Relaxed structures from a DFT study of Ti at the coincidence interface of Rh(111) with β-Si3N4(0001)

They can include metastable forms and reference structures, such as a clean host or a free molecule. Learned potentials proposed many of the starting structures, and made any amorphous part.

A slab (N96Rh124Si72Ti), relaxed in r2SCAN with the first 67 atoms held:
293
Lattice="13.4368 0 0 -6.7184 11.6366 0 0 0 34" pbc="T T F"
N 11.208 1.063 15.329
N 2.041 1.396 15.323
N 6.912 1.42 15.329
N 4.489 4.951 15.323
N 0.187 5.293 15.323
N 8.804 5.268 15.328
N -2.246 8.872 15.328
N 6.876 9.137 15.328
N 2.033 9.157 15.329
Si 5.164 1.599 15.392
Si -1.199 2.487 15.392
Si 9.484 3.669 15.429
Si -1.53 5.523 15.445
Si 5.546 6.323 15.445
Si 2.751 7.554 15.392
Si 5.152 9.348 15.429
Si -1.201 10.26 15.429
Si -4.018 11.432 15.445
N -2.229 3.907 15.501
N 4.496 7.736 15.501
N -2.269 11.634 15.501
N 2.239 3.88 16.629
N 8.957 0.001 16.717
Si 1.521 2.249 16.732
N -0.155 2.424 16.71
N 4.697 2.535 16.71
Si 4.01 4.074 16.732
Si 1.185 5.317 16.732
N 2.175 6.682 16.71
N -4.48 7.759 16.713
Si 10.708 0.245 16.761
Si 7.87 1.396 16.761
N 9.006 2.753 16.848
Si 8.342 6.039 16.802
N 6.59 6.101 16.846
N -1.86 6.539 16.846
Si -2.683 8.087 16.802
Si 7.775 9.151 16.802
Si 1.574 9.999 16.761
N 4.597 10.22 16.848
N -0.169 10.304 16.848
N -4.733 10.638 16.846
Rh 6.217 4.757 18.527
Rh -0.51 6.887 18.527
Rh -5.709 11.633 18.527
Rh 10.272 2.327 18.563
Rh 8.904 4.658 18.646
Rh -1.767 9.263 18.646
Rh 3.595 9.336 18.563
Rh 6.298 9.356 18.646
Rh -0.433 11.614 18.563
Rh -0.466 2.344 18.696
Rh 4.921 2.306 18.696
Rh 2.261 6.99 18.696
Rh 3.647 0.03 18.823
Rh 8.957 0.001 18.842
Rh 11.728 0.05 18.779
Rh 7.529 2.376 18.779
Rh -1.799 4.586 18.823
Rh -3.114 6.835 18.813
Rh 4.869 7.025 18.823
Rh 7.474 7.038 18.813
Rh 0.896 9.214 18.779
Rh -4.362 9.404 18.813
Rh 2.267 2.317 18.878
Rh 0.871 4.637 18.878
Rh 3.578 4.686 18.878
N 4.479 -0.001 6.501
N -2.242 3.881 6.501
N 4.48 7.76 6.501
N 11.188 1.039 6.701
N 2.023 1.425 6.703
N 6.943 1.414 6.701
N 4.473 4.921 6.703
N 0.221 5.294 6.703
N 8.741 5.308 6.708
N -2.248 8.796 6.708
N 2.022 9.186 6.701
N 6.943 9.172 6.708
Si 5.361 1.446 6.943
Si 12.007 2.394 6.943
Si 2.786 7.801 6.943
Si 2.787 0.04 6.951
Si 9.504 3.922 6.95
Si -1.36 5.325 6.951
Si 5.29 6.274 6.951
Si 5.362 9.204 6.95
Si -1.43 10.15 6.95
N 8.957 0.001 8.096
Si 10.698 0.184 8.064
Si 7.929 1.417 8.064
Si 1.528 2.28 8.065
N 2.239 3.88 8.097
Si 3.98 4.064 8.065
Si 1.209 5.296 8.065
Si 8.245 6.16 8.071
N -4.479 7.759 8.105
Si -2.739 7.942 8.071
Si 7.929 9.175 8.071
Si 1.527 10.039 8.064
N 4.666 2.42 8.159
N -0.239 2.508 8.159
N 9.008 2.833 8.166
N -2.054 6.299 8.169
N 6.48 6.388 8.169
N 2.29 6.712 8.159
N 4.666 10.178 8.166
N -0.239 10.266 8.166
N -4.428 10.59 8.169
N 4.479 0 9.573
N 11.226 0.994 9.583
N 1.965 1.417 9.584
N 6.963 1.47 9.583
Si 5.214 1.614 9.627
Si -1.211 2.436 9.627
Si 9.432 3.71 9.636
N -2.24 3.88 9.572
N 4.509 4.874 9.584
N 0.243 5.348 9.584
N 8.683 5.297 9.59
Si -1.506 5.494 9.639
Si 5.509 6.316 9.639
Si 2.714 7.59 9.627
N 4.479 7.759 9.572
N -2.21 8.752 9.59
N 1.964 9.177 9.583
N 6.962 9.227 9.59
Si 5.214 9.372 9.636
Si -1.211 10.194 9.636
Si -4.005 11.467 9.639
N 8.957 0.001 11.035
Si 10.702 0.185 11.025
Si 7.925 1.42 11.025
Si 1.527 2.274 11.025
N 2.239 3.88 11.038
Si 3.985 4.066 11.025
Si 1.204 5.299 11.025
Si 8.246 6.154 11.033
N -4.48 7.759 11.045
Si -2.734 7.945 11.033
Si 7.923 9.177 11.033
Si 1.526 10.034 11.025
N -0.227 2.454 11.05
N 4.706 2.457 11.05
N 8.956 2.849 11.064
N -2.013 6.338 11.067
N 6.493 6.333 11.067
N 2.237 6.728 11.05
N -0.227 10.213 11.064
N 4.706 10.214 11.064
N -4.483 10.606 11.068
N 4.475 -0.001 12.519
N 11.214 1.024 12.472
N 1.995 1.408 12.472
N 6.943 1.444 12.472
Si 5.189 1.607 12.495
Si -1.205 2.461 12.495
Si 9.451 3.693 12.513
N -2.24 3.884 12.519
N 4.502 4.904 12.472
N 0.22 5.328 12.472
N 8.719 5.291 12.48
Si -1.53 5.494 12.521
Si 5.521 6.337 12.521
Si 2.732 7.571 12.495
N 4.481 7.757 12.518
N -2.223 8.787 12.48
N 1.996 9.172 12.472
N 6.939 9.199 12.48
Si 5.189 9.364 12.513
Si -1.205 10.22 12.513
Si -3.993 11.446 12.521
N 8.957 0.001 13.94
Si 10.706 0.185 13.911
Si 7.924 1.423 13.911
Si 1.523 2.269 13.908
N -0.227 2.453 13.924
N 4.707 2.458 13.924
N 2.239 3.88 13.927
Si 3.992 4.066 13.908
Si 1.202 5.305 13.908
Si 8.258 6.146 13.924
N 2.236 6.729 13.924
N -4.48 7.759 13.948
Si -2.733 7.96 13.924
Si 7.91 9.171 13.924
Si 1.524 10.032 13.911
N 8.962 2.843 13.956
N 6.509 6.32 13.964
N -2.009 6.358 13.964
N -0.225 10.221 13.957
N 4.698 10.213 13.956
N -4.502 10.599 13.964
Rh 6.285 1.526 20.85
Rh 11.619 1.546 20.848
Rh 2.248 8.554 20.849
Rh 0.889 1.524 20.921
Rh 4.946 3.885 20.921
Rh 0.877 6.217 20.922
Rh 8.922 6.189 20.915
Rh -3.105 8.505 20.913
Rh 7.617 8.569 20.921
Rh -1.765 10.857 20.95
Rh 3.63 1.541 20.978
Rh 8.952 1.556 20.958
Rh -0.478 3.838 20.98
Rh 2.238 3.873 21.033
Rh 7.598 3.89 20.96
Rh 10.288 3.853 20.951
Rh -1.786 6.184 20.961
Rh 3.565 6.249 20.978
Rh 6.249 6.208 20.965
Rh -0.453 8.505 20.963
Rh 4.918 8.551 20.95
Rh 0.89 10.849 20.959
Rh -4.471 10.872 20.963
Rh 3.593 10.857 20.958
Rh 6.295 10.862 20.966
Rh -0.44 0.767 23.137
Rh 4.942 0.774 23.14
Rh 7.616 0.776 23.13
Rh 10.303 0.769 23.127
Rh 6.264 3.103 23.131
Rh 8.948 3.103 23.143
Rh 11.636 3.084 23.144
Rh -0.451 5.421 23.15
Rh 7.595 5.417 23.127
Rh 10.284 5.42 23.134
Rh 0.889 7.746 23.133
Rh 3.579 7.768 23.142
Rh 6.27 7.77 23.139
Rh 8.955 7.755 23.104
Rh -3.108 10.081 23.102
Rh -0.448 10.068 23.143
Rh 2.232 10.079 23.128
Rh 4.926 10.094 23.12
Rh 2.242 0.768 23.151
Rh 0.886 3.099 23.166
Rh 3.585 3.09 23.167
Rh 2.244 5.434 23.165
Rh 4.925 5.431 23.151
Rh -1.797 7.735 23.155
Rh -5.806 10.088 23.166
Rh -0.46 2.315 25.312
Rh 2.241 2.317 25.338
Rh 4.936 2.314 25.307
Rh 7.609 2.323 25.326
Rh 10.291 2.317 25.3
Rh -1.802 4.645 25.323
Rh 0.893 4.645 25.339
Rh 6.273 4.644 25.318
Rh 8.947 4.65 25.314
Rh 3.581 4.651 25.336
Rh -3.15 6.976 25.311
Rh -0.446 6.98 25.322
Rh 2.242 6.988 25.31
Rh 4.927 6.987 25.335
Rh 7.613 6.998 25.342
Rh -4.487 9.292 25.347
Rh -1.795 9.304 25.315
Rh 0.9 9.307 25.315
Rh 3.588 9.314 25.299
Rh -5.829 11.629 25.338
Rh -3.127 11.621 25.318
Rh -0.447 11.626 25.306
Rh 2.243 11.628 25.313
Rh 4.922 11.629 25.319
Rh 6.286 9.294 25.365
Rh 0.894 1.544 27.479
Rh 6.275 1.542 27.471
Rh 8.949 1.543 27.469
Rh 3.602 1.564 27.482
Rh 11.624 1.57 27.475
Rh -0.45 3.876 27.48
Rh 2.232 3.878 27.491
Rh 4.913 3.854 27.479
Rh 7.611 3.891 27.474
Rh 10.31 3.856 27.48
Rh -1.796 6.208 27.463
Rh 0.894 6.2 27.473
Rh 3.586 6.21 27.483
Rh 6.253 6.208 27.47
Rh 8.971 6.211 27.471
Rh -3.133 8.516 27.473
Rh -0.418 8.529 27.482
Rh 2.212 8.533 27.475
Rh 4.921 8.519 27.487
Ti 7.613 8.534 27.463
Rh -1.802 10.85 27.473
Rh -4.489 10.866 27.471
Rh 0.899 10.863 27.468
Rh 3.591 10.855 27.468
Rh 6.278 10.865 27.489

A slab (N96Rh125Si72Ti), relaxed in r2SCAN with the first 67 atoms held:
294
Lattice="13.4368 0 0 -6.7184 11.6366 0 0 0 34" pbc="T T F"
N 11.208 1.063 15.329
N 2.041 1.396 15.323
N 6.912 1.42 15.329
N 4.489 4.951 15.323
N 0.187 5.293 15.323
N 8.804 5.268 15.328
N -2.246 8.872 15.328
N 6.876 9.137 15.328
N 2.033 9.157 15.329
Si 5.164 1.599 15.392
Si -1.199 2.487 15.392
Si 9.484 3.669 15.429
Si -1.53 5.523 15.445
Si 5.546 6.323 15.445
Si 2.751 7.554 15.392
Si 5.152 9.348 15.429
Si -1.201 10.26 15.429
Si -4.018 11.432 15.445
N -2.229 3.907 15.501
N 4.496 7.736 15.501
N -2.269 11.634 15.501
N 2.239 3.88 16.629
N 8.957 0.001 16.717
Si 1.521 2.249 16.732
N -0.155 2.424 16.71
N 4.697 2.535 16.71
Si 4.01 4.074 16.732
Si 1.185 5.317 16.732
N 2.175 6.682 16.71
N -4.48 7.759 16.713
Si 10.708 0.245 16.761
Si 7.87 1.396 16.761
N 9.006 2.753 16.848
Si 8.342 6.039 16.802
N 6.59 6.101 16.846
N -1.86 6.539 16.846
Si -2.683 8.087 16.802
Si 7.775 9.151 16.802
Si 1.574 9.999 16.761
N 4.597 10.22 16.848
N -0.169 10.304 16.848
N -4.733 10.638 16.846
Rh 6.217 4.757 18.527
Rh -0.51 6.887 18.527
Rh -5.709 11.633 18.527
Rh 10.272 2.327 18.563
Rh 8.904 4.658 18.646
Rh -1.767 9.263 18.646
Rh 3.595 9.336 18.563
Rh 6.298 9.356 18.646
Rh -0.433 11.614 18.563
Rh -0.466 2.344 18.696
Rh 4.921 2.306 18.696
Rh 2.261 6.99 18.696
Rh 3.647 0.03 18.823
Rh 8.957 0.001 18.842
Rh 11.728 0.05 18.779
Rh 7.529 2.376 18.779
Rh -1.799 4.586 18.823
Rh -3.114 6.835 18.813
Rh 4.869 7.025 18.823
Rh 7.474 7.038 18.813
Rh 0.896 9.214 18.779
Rh -4.362 9.404 18.813
Rh 2.267 2.317 18.878
Rh 0.871 4.637 18.878
Rh 3.578 4.686 18.878
Ti 0.25 8.036 6.158
N -2.21 3.889 6.519
N 4.46 7.779 6.499
N -2.219 11.548 6.498
Si 2.655 7.472 6.606
N 11.188 1.033 6.691
N 2.031 1.375 6.711
N 6.925 1.417 6.695
N 4.478 4.947 6.69
N 8.787 5.315 6.69
N 6.934 9.193 6.716
Si -1.077 10.102 6.657
N 0.121 5.758 6.762
N -1.764 8.52 6.822
Si 5.338 1.379 6.937
Si 5.282 6.313 6.937
N 1.731 8.954 6.878
Si 2.842 0.01 6.968
Si 12.007 2.38 6.951
Si 9.51 3.911 6.951
Si -1.445 5.369 7.026
Si 5.349 9.172 6.969
Si 7.911 1.407 8.05
Si 1.535 2.265 8.047
N 2.195 3.893 8.015
Si 3.967 4.072 8.029
N -4.441 7.778 8.046
Si 10.706 0.171 8.061
N 4.643 2.409 8.131
N -0.238 2.541 8.147
Si 1.212 5.352 8.088
Si 8.263 6.17 8.051
N 6.497 6.391 8.148
Si -2.692 7.918 8.126
Si 7.933 9.18 8.065
N 2.248 11.627 8.059
N 9.009 2.823 8.157
N 2.334 6.671 8.185
Si 1.491 10.065 8.174
N 4.639 10.163 8.164
N -0.228 10.333 8.224
N -4.388 10.557 8.175
N -2.163 6.236 8.275
N 4.467 0.024 9.589
N 11.235 0.982 9.574
N 1.955 1.417 9.575
N 6.962 1.481 9.575
Si 5.205 1.627 9.614
Si -1.211 2.427 9.632
Si 9.418 3.704 9.637
N 11.185 3.852 9.597
N 4.511 4.862 9.562
N 0.22 5.34 9.585
N 8.677 5.296 9.578
Si 5.519 6.304 9.622
Si 2.742 7.576 9.589
N 4.504 7.75 9.572
N -2.208 8.766 9.604
N 1.994 9.174 9.611
N 6.968 9.229 9.584
Si 5.214 9.361 9.635
Si -1.216 10.227 9.62
Si -4 11.466 9.64
Si -1.531 5.46 9.698
N 8.955 0 11.024
Si 10.702 0.178 11.022
Si 7.918 1.419 11.021
Si 1.528 2.275 11.019
N -0.227 2.451 11.049
N 4.708 2.464 11.046
N 2.238 3.882 11.014
Si 3.988 4.069 11.013
Si 1.21 5.308 11.023
Si 8.244 6.15 11.027
N 2.241 6.734 11.041
N 8.957 7.757 11.03
Si -2.736 7.952 11.044
Si 7.923 9.179 11.03
Si 1.519 10.029 11.043
N 8.948 2.849 11.064
N -2.02 6.338 11.098
N 6.494 6.32 11.059
N -0.233 10.216 11.069
N 4.711 10.212 11.061
N -4.485 10.608 11.068
N 4.473 0.002 12.522
N 11.212 1.022 12.467
N 1.996 1.412 12.468
N 6.941 1.444 12.47
Si 5.186 1.609 12.491
Si -1.205 2.459 12.496
Si 9.45 3.693 12.513
N -2.239 3.882 12.523
N 4.498 4.906 12.465
N 0.223 5.327 12.472
N 8.72 5.291 12.476
Si -1.527 5.493 12.54
Si 5.52 6.336 12.514
Si 2.732 7.569 12.488
N 4.482 7.756 12.516
N -2.228 8.791 12.487
N 1.996 9.171 12.482
N 6.94 9.196 12.477
Si 5.19 9.361 12.512
Si -1.205 10.223 12.513
Si -3.993 11.447 12.521
N 8.956 0.002 13.938
Si 10.705 0.184 13.91
Si 7.922 1.424 13.909
Si 1.525 2.27 13.907
N -0.226 2.451 13.923
N 4.708 2.46 13.922
N 2.24 3.88 13.922
Si 3.993 4.067 13.905
Si 1.206 5.306 13.909
Si 8.256 6.144 13.922
N 2.238 6.729 13.923
N 8.956 7.758 13.944
Si -2.736 7.961 13.928
Si 7.909 9.171 13.923
Si 1.521 10.032 13.915
N 8.961 2.843 13.955
N 6.507 6.317 13.96
N -2.009 6.36 13.973
N -0.226 10.222 13.959
N 4.699 10.213 13.955
N -4.504 10.601 13.964
Rh 11.618 1.544 20.849
Rh 2.249 8.556 20.85
Rh 0.89 1.524 20.922
Rh 6.286 1.527 20.851
Rh 4.947 3.885 20.922
Rh 0.877 6.217 20.921
Rh 8.921 6.185 20.914
Rh -3.104 8.508 20.913
Rh 4.916 8.554 20.949
Rh 7.617 8.569 20.913
Rh 3.631 1.54 20.979
Rh 8.952 1.556 20.958
Rh -0.479 3.837 20.98
Rh 2.238 3.872 21.032
Rh 7.598 3.891 20.963
Rh 10.287 3.852 20.952
Rh -1.786 6.184 20.962
Rh 3.564 6.249 20.979
Rh 6.25 6.205 20.964
Rh -0.454 8.508 20.964
Rh 0.889 10.849 20.957
Rh -4.467 10.873 20.963
Rh -1.767 10.855 20.953
Rh 3.593 10.857 20.961
Rh 6.292 10.863 20.966
Rh -0.441 0.771 23.133
Rh 2.244 0.773 23.149
Rh 4.942 0.772 23.14
Rh 7.616 0.775 23.129
Rh 10.303 0.767 23.128
Rh 6.266 3.104 23.134
Rh 8.947 3.104 23.144
Rh 11.637 3.083 23.143
Rh -0.449 5.42 23.149
Rh 4.921 5.428 23.148
Rh 10.289 5.416 23.131
Rh 0.89 7.746 23.134
Rh 3.574 7.767 23.14
Rh 6.268 7.768 23.129
Rh 8.957 7.752 23.093
Rh -3.122 10.074 23.131
Rh -0.45 10.068 23.144
Rh 2.234 10.079 23.129
Rh 4.938 10.086 23.145
Rh 0.886 3.099 23.166
Rh 3.585 3.09 23.167
Rh 2.244 5.433 23.165
Rh 7.595 5.434 23.152
Rh -1.791 7.733 23.152
Rh -5.806 10.091 23.155
Rh -0.458 2.318 25.312
Rh 2.241 2.321 25.338
Rh 4.934 2.316 25.312
Rh 7.611 2.316 25.324
Rh 10.294 2.318 25.304
Rh -1.798 4.643 25.324
Rh 0.894 4.646 25.338
Rh 3.58 4.65 25.337
Rh 6.268 4.643 25.323
Rh 8.953 4.648 25.319
Rh -3.144 6.972 25.298
Rh -0.443 6.977 25.323
Rh 2.241 6.987 25.311
Rh 4.925 6.983 25.324
Rh 7.614 6.986 25.297
Rh -4.472 9.298 25.3
Rh -1.789 9.3 25.32
Rh 0.9 9.304 25.324
Rh 3.584 9.31 25.304
Rh 6.272 9.305 25.32
Rh -5.828 11.635 25.324
Rh -3.129 11.627 25.324
Rh -0.444 11.628 25.304
Rh 2.239 11.63 25.312
Rh 4.924 11.635 25.324
Rh 0.895 1.548 27.476
Rh 3.587 1.544 27.479
Rh 6.271 1.544 27.472
Rh 8.954 1.545 27.47
Rh 11.64 1.551 27.471
Rh -0.455 3.874 27.481
Rh 2.239 3.876 27.492
Rh 4.926 3.875 27.475
Rh 7.612 3.878 27.478
Rh 10.298 3.877 27.475
Rh -1.791 6.205 27.46
Rh 0.896 6.205 27.474
Rh 3.584 6.209 27.479
Rh 6.272 6.202 27.46
Rh 8.956 6.206 27.46
Rh -3.139 8.528 27.462
Rh -0.449 8.528 27.479
Rh 2.243 8.533 27.471
Rh 4.927 8.532 27.475
Rh 7.617 8.529 27.463
Rh -4.483 10.858 27.462
Rh -1.791 10.856 27.476
Rh 0.899 10.858 27.471
Rh 3.581 10.862 27.472
Rh 6.271 10.859 27.478

A slab (N96Rh124Si72Ti), relaxed in r2SCAN with the first 67 atoms held:
293
Lattice="13.4368 0 0 -6.7184 11.6366 0 0 0 34" pbc="T T F"
N 11.208 1.063 15.329
N 2.041 1.396 15.323
N 6.912 1.42 15.329
N 4.489 4.951 15.323
N 0.187 5.293 15.323
N 8.804 5.268 15.328
N -2.246 8.872 15.328
N 6.876 9.137 15.328
N 2.033 9.157 15.329
Si 5.164 1.599 15.392
Si -1.199 2.487 15.392
Si 9.484 3.669 15.429
Si -1.53 5.523 15.445
Si 5.546 6.323 15.445
Si 2.751 7.554 15.392
Si 5.152 9.348 15.429
Si -1.201 10.26 15.429
Si -4.018 11.432 15.445
N -2.229 3.907 15.501
N 4.496 7.736 15.501
N -2.269 11.634 15.501
N 2.239 3.88 16.629
N 8.957 0.001 16.717
Si 1.521 2.249 16.732
N -0.155 2.424 16.71
N 4.697 2.535 16.71
Si 4.01 4.074 16.732
Si 1.185 5.317 16.732
N 2.175 6.682 16.71
N -4.48 7.759 16.713
Si 10.708 0.245 16.761
Si 7.87 1.396 16.761
N 9.006 2.753 16.848
Si 8.342 6.039 16.802
N 6.59 6.101 16.846
N -1.86 6.539 16.846
Si -2.683 8.087 16.802
Si 7.775 9.151 16.802
Si 1.574 9.999 16.761
N 4.597 10.22 16.848
N -0.169 10.304 16.848
N -4.733 10.638 16.846
Rh 6.217 4.757 18.527
Rh -0.51 6.887 18.527
Rh -5.709 11.633 18.527
Rh 10.272 2.327 18.563
Rh 8.904 4.658 18.646
Rh -1.767 9.263 18.646
Rh 3.595 9.336 18.563
Rh 6.298 9.356 18.646
Rh -0.433 11.614 18.563
Rh -0.466 2.344 18.696
Rh 4.921 2.306 18.696
Rh 2.261 6.99 18.696
Rh 3.647 0.03 18.823
Rh 8.957 0.001 18.842
Rh 11.728 0.05 18.779
Rh 7.529 2.376 18.779
Rh -1.799 4.586 18.823
Rh -3.114 6.835 18.813
Rh 4.869 7.025 18.823
Rh 7.474 7.038 18.813
Rh 0.896 9.214 18.779
Rh -4.362 9.404 18.813
Rh 2.267 2.317 18.878
Rh 0.871 4.637 18.878
Rh 3.578 4.686 18.878
N 4.478 -0.001 6.501
N -2.242 3.881 6.501
N 4.48 7.76 6.501
N 11.189 1.04 6.7
N 2.023 1.425 6.703
N 6.942 1.415 6.7
N 4.473 4.921 6.702
N 0.22 5.295 6.702
N 8.74 5.307 6.707
N -2.248 8.797 6.707
N 2.022 9.186 6.7
N 6.942 9.173 6.707
Si 5.36 1.446 6.943
Si 12.006 2.394 6.943
Si 2.786 7.801 6.943
Si 2.787 0.04 6.951
Si 9.504 3.922 6.95
Si -1.36 5.326 6.951
Si 5.29 6.275 6.951
Si 5.361 9.204 6.95
Si -1.43 10.151 6.95
N 8.957 0.001 8.093
Si 10.697 0.184 8.063
Si 7.928 1.417 8.063
Si 1.528 2.28 8.064
N 2.239 3.88 8.094
Si 3.98 4.064 8.064
Si 1.209 5.296 8.064
Si 8.245 6.16 8.07
N -4.48 7.759 8.1
Si -2.739 7.942 8.07
Si 7.929 9.175 8.07
Si 1.527 10.039 8.063
N 4.665 2.42 8.158
N -0.239 2.508 8.159
N 9.008 2.833 8.166
N -2.054 6.299 8.169
N 6.48 6.388 8.169
N 2.29 6.712 8.158
N 4.666 10.178 8.166
N -0.239 10.266 8.166
N -4.428 10.59 8.169
N 4.478 0.001 9.572
N 11.225 0.995 9.582
N 1.965 1.418 9.584
N 6.963 1.469 9.582
Si 5.214 1.614 9.627
Si -1.211 2.436 9.627
Si 9.432 3.711 9.636
N -2.241 3.88 9.572
N 4.508 4.875 9.584
N 0.243 5.347 9.584
N 8.684 5.298 9.59
Si -1.506 5.494 9.639
Si 5.508 6.316 9.639
Si 2.713 7.59 9.627
N 4.478 7.759 9.572
N -2.212 8.753 9.59
N 1.965 9.177 9.582
N 6.962 9.226 9.59
Si 5.214 9.372 9.636
Si -1.211 10.194 9.636
Si -4.005 11.467 9.639
N 8.957 0.001 11.034
Si 10.702 0.186 11.024
Si 7.925 1.42 11.024
Si 1.527 2.274 11.025
N 2.239 3.88 11.037
Si 3.985 4.066 11.025
Si 1.204 5.299 11.025
Si 8.246 6.154 11.032
N -4.48 7.759 11.043
Si -2.735 7.945 11.032
Si 7.923 9.177 11.032
Si 1.526 10.035 11.024
N -0.227 2.453 11.05
N 4.707 2.458 11.05
N 8.955 2.85 11.063
N -2.011 6.339 11.067
N 6.493 6.332 11.067
N 2.236 6.729 11.05
N -0.228 10.212 11.063
N 4.707 10.215 11.063
N -4.483 10.606 11.067
N 4.475 -0.001 12.518
N 11.213 1.024 12.472
N 1.995 1.408 12.472
N 6.943 1.444 12.472
Si 5.189 1.607 12.495
Si -1.205 2.461 12.495
Si 9.451 3.693 12.512
N -2.24 3.884 12.518
N 4.501 4.905 12.472
N 0.22 5.326 12.472
N 8.72 5.292 12.479
Si -1.53 5.494 12.52
Si 5.521 6.337 12.52
Si 2.732 7.572 12.495
N 4.481 7.757 12.518
N -2.224 8.787 12.48
N 1.997 9.173 12.472
N 6.939 9.198 12.48
Si 5.189 9.364 12.512
Si -1.205 10.22 12.512
Si -3.993 11.446 12.52
N 8.957 0.001 13.941
Si 10.706 0.185 13.91
Si 7.924 1.424 13.91
Si 1.523 2.269 13.908
N -0.227 2.453 13.924
N 4.707 2.458 13.924
N 2.239 3.88 13.927
Si 3.992 4.066 13.908
Si 1.202 5.305 13.908
Si 8.258 6.146 13.923
N 2.235 6.729 13.924
N -4.48 7.759 13.948
Si -2.733 7.96 13.923
Si 7.91 9.171 13.924
Si 1.524 10.032 13.911
N 8.962 2.844 13.956
N 6.508 6.319 13.964
N -2.008 6.358 13.964
N -0.225 10.22 13.956
N 4.698 10.213 13.956
N -4.502 10.599 13.964
Rh 0.896 1.528 20.929
Rh 6.283 1.529 20.852
Rh 11.62 1.545 20.851
Rh 4.964 3.89 20.904
Rh 0.878 6.216 20.923
Rh 8.922 6.187 20.916
Rh -3.105 8.51 20.911
Rh 2.249 8.557 20.85
Rh 4.916 8.555 20.948
Rh 7.616 8.57 20.912
Rh -4.467 10.864 20.949
Rh 3.626 1.546 20.985
Rh 8.952 1.557 20.956
Rh -0.49 3.841 20.966
Rh 2.241 3.872 21.036
Rh 7.601 3.892 20.965
Rh 10.283 3.853 20.953
Rh -1.786 6.185 20.964
Rh 3.564 6.247 20.982
Rh 6.25 6.208 20.965
Rh -0.454 8.51 20.964
Rh -1.768 10.86 20.954
Rh 0.888 10.85 20.957
Rh 3.592 10.858 20.961
Rh 6.292 10.866 20.968
Rh -0.434 0.777 23.138
Rh 4.934 0.779 23.146
Rh 7.614 0.777 23.129
Rh 10.304 0.769 23.128
Rh 6.263 3.106 23.138
Rh 8.945 3.107 23.139
Rh 11.639 3.085 23.148
Rh 10.292 5.416 23.13
Rh -1.793 7.735 23.148
Rh 0.889 7.744 23.134
Rh -4.48 7.759 23.092
Rh 3.573 7.765 23.141
Rh 6.269 7.769 23.126
Rh -3.122 10.079 23.135
Rh -0.452 10.07 23.145
Rh 2.234 10.079 23.128
Rh 4.94 10.089 23.146
Rh 2.242 0.78 23.155
Rh 0.894 3.095 23.175
Rh 3.575 3.089 23.18
Rh -0.448 5.418 23.152
Rh 2.244 5.424 23.172
Rh 4.92 5.425 23.153
Rh 7.592 5.435 23.151
Rh -5.808 10.095 23.158
Rh 0.899 0.015 25.327
Rh 3.583 0.006 25.327
Rh 11.644 0.004 25.323
Rh -0.448 2.321 25.318
Rh 4.925 2.318 25.32
Rh 7.635 2.319 25.32
Rh 10.271 2.321 25.301
Rh -1.799 4.644 25.322
Rh 0.897 4.633 25.343
Rh 3.575 4.637 25.344
Rh 6.268 4.643 25.321
Rh 8.954 4.654 25.316
Rh -3.148 6.973 25.294
Rh -0.455 6.995 25.32
Rh 2.241 6.984 25.31
Rh 4.938 7.003 25.32
Rh 7.618 6.986 25.293
Rh -4.472 9.301 25.298
Rh -1.78 9.284 25.317
Rh 0.902 9.306 25.324
Rh 3.581 9.312 25.304
Rh 6.261 9.289 25.319
Rh -0.446 11.633 25.302
Rh 2.239 11.629 25.312
Ti 2.245 2.326 25.423
Rh 6.283 1.544 27.465
Rh 8.955 1.543 27.477
Rh 0.898 1.552 27.485
Rh 3.578 1.552 27.486
Rh 11.629 1.551 27.465
Rh -0.451 3.873 27.486
Rh 2.237 3.866 27.498
Rh 4.922 3.875 27.481
Rh 7.609 3.879 27.475
Rh 10.301 3.879 27.473
Rh -1.79 6.205 27.457
Rh 0.891 6.216 27.467
Rh 3.589 6.22 27.473
Rh 6.271 6.202 27.456
Rh 8.956 6.209 27.459
Rh -3.139 8.533 27.458
Rh -0.447 8.531 27.483
Rh 2.242 8.529 27.471
Rh 4.925 8.535 27.48
Rh 7.617 8.533 27.459
Rh -1.784 10.85 27.468
Rh -4.483 10.869 27.461
Rh 0.896 10.86 27.471
Rh 3.584 10.865 27.471
Rh 6.264 10.852 27.472
